Relaxed structures: Pnnm InS(010) on R-3m KPrTe2(10-14)

5 cells of InS(010) on 2 of KPrTe2(10-14), with [100] along [1-210]; the film is strained by +3.1% and −1.7% in the plane and −0.3% along its normal. The learned potential PET-MAD placed the film on the substrate, for up to three pairs of terminations. DFT then relaxed up to 6 Å on each side of the interface, with the rest of the substrate held and the rest of the film rigid, and the same atoms of each slab alone.

The interface (50 In, 14 K, 14 Pr, 50 S and 28 Te atoms), relaxed in r2SCAN+rVV10:
156
Lattice="4.6261 0 0 0 19.4395 0 0 0 61.44" pbc="T T F"
Te 2.319 8.751 6.537
Te 2.319 18.471 6.537
K 0.006 6.1 6.697
K 0.006 15.819 6.697
Pr 0.003 1.121 6.935
Te 2.314 3.392 6.855
Pr 0.003 10.84 6.935
Te 2.314 13.112 6.855
Te 4.625 1.257 10.062
Pr 2.313 3.522 10.088
K 2.313 8.35 10.076
Te 4.625 10.977 10.062
Pr 2.313 13.242 10.088
K 2.313 18.07 10.076
Te 4.622 5.741 10.22
Te 4.622 15.461 10.22
Te 2.313 3.548 13.342
Te 2.313 13.267 13.342
K 0 0.912 13.477
Pr 0 5.772 13.477
K 0 10.632 13.477
Pr 0 15.492 13.477
Te 2.313 7.997 13.612
Te 2.313 17.717 13.612
Te 0 5.75 16.689
Te 0 15.469 16.689
K 2.313 3.114 16.824
Pr 2.313 7.974 16.824
K 2.313 12.834 16.824
Pr 2.313 17.694 16.824
Te 0 0.479 16.959
Te 0 10.199 16.959
Te 2.313 7.951 20.036
Te 2.313 17.671 20.036
Pr 0 0.456 20.171
K 0 5.316 20.171
Pr 0 10.176 20.171
K 0 15.036 20.171
Te 2.313 2.681 20.306
Te 2.313 12.401 20.306
Te 0.006 10.213 23.348
Te 0.009 0.519 23.402
Pr 2.326 2.789 23.517
Pr 2.32 12.411 23.516
K 2.32 7.58 23.569
K 2.318 17.318 23.587
Te 0.009 14.629 23.673
Te 0.013 5.021 23.771
Te 2.354 2.775 26.651
K 0.025 9.748 26.659
K 0.011 0.144 26.914
Te 2.363 12.285 26.857
Pr 0.052 14.496 26.887
Pr 0.024 4.892 27.072
Te 2.342 7.279 27.141
Te 2.366 16.682 27.214
S 0.027 2.513 29.533
S 0.12 10.108 29.629
S 4.586 6.087 29.713
S 0.115 14.187 29.685
S 4.567 18.214 29.722
In 1.636 8.1 29.881
In 1.587 16.294 30.015
In 1.53 12.102 30.075
In 1.227 0.626 30.589
In 1.287 4.277 30.662
In 2.745 8.303 32.573
In 2.827 12.172 32.638
In 2.77 16.052 32.617
In 2.878 0.489 32.75
In 2.931 4.443 32.783
S 4.482 2.451 33.047
S 4.424 14.136 33.048
S 4.467 6.386 33.062
S 4.424 10.215 33.05
S 4.444 17.992 33.073
S 2.136 0.513 35.114
S 2.136 4.401 35.114
S 2.136 8.289 35.114
S 2.136 12.177 35.114
S 2.136 16.065 35.114
In 0.526 2.461 35.482
In 0.526 6.348 35.482
In 0.526 10.236 35.482
In 0.526 14.124 35.482
In 0.526 18.012 35.482
In 4.012 2.533 38.023
In 4.012 6.42 38.023
In 4.012 10.308 38.023
In 4.012 14.196 38.023
In 4.012 18.084 38.023
S 2.399 0.591 38.39
S 2.399 4.479 38.39
S 2.399 8.367 38.39
S 2.399 12.255 38.39
S 2.399 16.142 38.39
S 0.083 2.535 40.451
S 0.083 6.423 40.451
S 0.083 10.311 40.451
S 0.083 14.199 40.451
S 0.083 18.087 40.451
In 1.698 0.59 40.815
In 1.698 4.478 40.815
In 1.698 8.366 40.815
In 1.698 12.254 40.815
In 1.698 16.142 40.815
In 2.839 0.514 43.356
In 2.839 4.402 43.356
In 2.839 8.29 43.356
In 2.839 12.177 43.356
In 2.839 16.065 43.356
S 4.448 2.454 43.722
S 4.448 6.342 43.722
S 4.448 10.23 43.722
S 4.448 14.118 43.722
S 4.448 18.006 43.722
S 2.136 0.513 45.778
S 2.136 4.401 45.778
S 2.136 8.289 45.778
S 2.136 12.177 45.778
S 2.136 16.065 45.778
In 0.526 2.461 46.146
In 0.526 6.348 46.146
In 0.526 10.236 46.146
In 0.526 14.124 46.146
In 0.526 18.012 46.146
In 4.012 2.533 48.688
In 4.012 6.42 48.688
In 4.012 10.308 48.688
In 4.012 14.196 48.688
In 4.012 18.084 48.688
S 2.399 0.591 49.054
S 2.399 4.479 49.054
S 2.399 8.367 49.054
S 2.399 12.255 49.054
S 2.399 16.142 49.054
S 0.083 2.532 51.138
S 0.083 6.42 51.138
S 0.083 10.308 51.138
S 0.083 14.196 51.138
S 0.083 18.084 51.138
In 1.699 0.587 51.473
In 1.699 4.474 51.473
In 1.699 8.362 51.473
In 1.699 12.25 51.473
In 1.699 16.138 51.473
In 3.143 0.624 53.836
In 3.143 4.512 53.836
In 3.143 8.4 53.836
In 3.143 12.288 53.836
In 3.143 16.176 53.836
S 4.171 2.566 54.874
S 4.171 6.454 54.874
S 4.171 10.342 54.874
S 4.171 14.23 54.874
S 4.171 18.118 54.874

The strained slab of Pnnm InS(010) alone (50 In and 50 S atoms), relaxed in r2SCAN+rVV10:
100
Lattice="4.6261 0 0 0 19.4395 0 0 0 40.32" pbc="T T F"
S 0.348 2.476 7.365
S 0.344 6.364 7.369
S 0.344 10.252 7.369
S 0.347 14.139 7.367
S 0.341 18.027 7.371
In 1.339 0.532 8.427
In 1.34 4.42 8.426
In 1.338 8.308 8.428
In 1.34 12.196 8.427
In 1.339 16.084 8.428
In 2.801 0.528 10.775
In 2.801 4.417 10.775
In 2.801 8.304 10.775
In 2.802 12.192 10.775
In 2.802 16.08 10.775
S 4.421 2.472 11.124
S 4.421 6.361 11.124
S 4.421 10.248 11.124
S 4.422 14.136 11.124
S 4.421 18.024 11.124
S 2.108 0.526 13.195
S 2.108 4.414 13.195
S 2.108 8.302 13.195
S 2.108 12.19 13.195
S 2.108 16.078 13.195
In 0.497 2.474 13.563
In 0.497 6.362 13.563
In 0.497 10.25 13.563
In 0.497 14.137 13.563
In 0.497 18.025 13.563
In 3.984 2.546 16.105
In 3.984 6.434 16.105
In 3.984 10.322 16.105
In 3.984 14.21 16.105
In 3.984 18.097 16.105
S 2.37 0.604 16.472
S 2.37 4.492 16.472
S 2.37 8.38 16.472
S 2.37 12.268 16.472
S 2.37 16.156 16.472
S 0.055 2.548 18.532
S 0.055 6.436 18.532
S 0.055 10.324 18.532
S 0.055 14.212 18.532
S 0.055 18.1 18.532
In 1.669 0.603 18.896
In 1.669 4.491 18.896
In 1.669 8.379 18.896
In 1.669 12.267 18.896
In 1.669 16.155 18.896
In 2.81 0.527 21.438
In 2.81 4.415 21.438
In 2.81 8.303 21.438
In 2.81 12.191 21.438
In 2.81 16.078 21.438
S 4.419 2.467 21.803
S 4.419 6.355 21.803
S 4.419 10.243 21.803
S 4.419 14.131 21.803
S 4.419 18.019 21.803
S 2.108 0.526 23.859
S 2.108 4.414 23.859
S 2.108 8.302 23.859
S 2.108 12.19 23.859
S 2.108 16.078 23.859
In 0.497 2.474 24.227
In 0.497 6.362 24.227
In 0.497 10.25 24.227
In 0.497 14.137 24.227
In 0.497 18.025 24.227
In 3.984 2.546 26.769
In 3.984 6.434 26.769
In 3.984 10.322 26.769
In 3.984 14.21 26.769
In 3.984 18.097 26.769
S 2.37 0.604 27.136
S 2.37 4.492 27.136
S 2.37 8.38 27.136
S 2.37 12.268 27.136
S 2.37 16.156 27.136
S 0.054 2.546 29.219
S 0.054 6.434 29.219
S 0.054 10.321 29.219
S 0.054 14.209 29.219
S 0.054 18.097 29.219
In 1.67 0.6 29.554
In 1.67 4.488 29.554
In 1.67 8.376 29.554
In 1.67 12.264 29.554
In 1.67 16.151 29.554
In 3.114 0.638 31.918
In 3.114 4.526 31.918
In 3.114 8.413 31.918
In 3.114 12.301 31.918
In 3.114 16.189 31.918
S 4.142 2.579 32.956
S 4.142 6.467 32.956
S 4.142 10.355 32.956
S 4.142 14.243 32.956
S 4.142 18.131 32.956
